Relaxed structures from a DFT study of a free-standing 1.33 nm diameter [110] nanowire of Ta (Im-3m); 36 atoms per repeat

They can include metastable forms, forms that only their symmetry keeps from distorting, and reference structures, such as a clean host or a free molecule. Many lattices were held, and may come from another functional.

A wire (36 Ta atoms), relaxed in PBEsol:
36
Lattice="4.6793 0 0 0 23.5 0 0 -11.75 20.3516" pbc="T F F"
Ta 0 5.015 5.617
Ta 2.34 6.735 5.617
Ta 2.34 3.529 5.673
Ta 0 8.221 5.673
Ta 0 1.996 5.756
Ta 2.34 9.754 5.756
Ta 2.34 1.82 7.833
Ta 0 9.93 7.833
Ta 0 0.399 7.932
Ta 0 3.446 7.939
Ta 2.34 5.077 7.882
Ta 0 6.673 7.882
Ta 2.34 8.304 7.939
Ta 2.34 11.351 7.932
Ta 2.34 0.394 10.176
Ta 0 1.82 10.176
Ta 2.34 3.42 10.176
Ta 0 5.097 10.176
Ta 2.34 6.653 10.176
Ta 0 8.33 10.176
Ta 2.34 9.93 10.176
Ta 0 11.356 10.176
Ta 0 0.399 12.419
Ta 0 3.446 12.413
Ta 2.34 8.304 12.413
Ta 2.34 11.351 12.419
Ta 2.34 1.82 12.519
Ta 2.34 5.077 12.47
Ta 0 6.673 12.47
Ta 0 9.93 12.519
Ta 0 1.996 14.596
Ta 2.34 9.754 14.596
Ta 2.34 3.528 14.679
Ta 0 5.015 14.735
Ta 2.34 6.735 14.735
Ta 0 8.222 14.679

A wire (36 Ta atoms), relaxed in r2SCAN:
36
Lattice="4.6793 0 0 0 23.5 0 0 -11.75 20.3516" pbc="T F F"
Ta 2.34 3.512 5.622
Ta 0 4.997 5.567
Ta 2.34 6.753 5.567
Ta 0 8.238 5.622
Ta 0 1.944 5.714
Ta 2.34 9.806 5.714
Ta 2.34 1.781 7.805
Ta 0 9.969 7.805
Ta 0 0.345 7.912
Ta 0 3.414 7.913
Ta 2.34 5.064 7.857
Ta 0 6.686 7.857
Ta 2.34 8.336 7.913
Ta 2.34 11.405 7.912
Ta 2.34 0.349 10.176
Ta 0 1.775 10.176
Ta 2.34 3.393 10.176
Ta 0 5.082 10.176
Ta 2.34 6.668 10.176
Ta 0 8.357 10.176
Ta 2.34 9.975 10.176
Ta 0 11.401 10.176
Ta 0 0.345 12.44
Ta 0 3.414 12.439
Ta 2.34 8.336 12.439
Ta 2.34 11.405 12.44
Ta 2.34 1.781 12.547
Ta 2.34 5.064 12.494
Ta 0 6.686 12.494
Ta 0 9.969 12.547
Ta 0 1.944 14.637
Ta 2.34 9.806 14.637
Ta 2.34 3.512 14.729
Ta 0 8.238 14.729
Ta 0 4.997 14.785
Ta 2.34 6.753 14.785

A wire (36 Ta atoms, net moment 3.5 μB), relaxed in r2SCAN:
36
Lattice="4.6793 0 0 0 23.5 0 0 -11.75 20.3516" pbc="T F F"
Ta 2.34 3.504 5.639
Ta 0 5.013 5.577
Ta 2.34 6.737 5.578
Ta 0 8.246 5.639
Ta 0 1.905 5.758
Ta 2.34 9.845 5.758
Ta 2.34 1.767 7.809
Ta 0 9.983 7.809
Ta 0 0.311 7.939
Ta 0 3.416 7.914
Ta 2.34 5.063 7.863
Ta 0 6.687 7.863
Ta 2.34 8.334 7.915
Ta 2.34 11.439 7.939
Ta 2.34 0.329 10.176
Ta 0 1.777 10.176
Ta 2.34 3.395 10.176
Ta 0 5.081 10.176
Ta 2.34 6.669 10.176
Ta 0 8.355 10.176
Ta 2.34 9.973 10.176
Ta 0 11.421 10.176
Ta 0 0.311 12.412
Ta 0 3.416 12.437
Ta 2.34 8.334 12.437
Ta 2.34 11.439 12.412
Ta 2.34 1.767 12.543
Ta 2.34 5.063 12.489
Ta 0 6.687 12.489
Ta 0 9.983 12.543
Ta 0 1.905 14.594
Ta 2.34 9.845 14.594
Ta 2.34 3.504 14.713
Ta 0 8.246 14.713
Ta 0 5.013 14.774
Ta 2.34 6.737 14.774
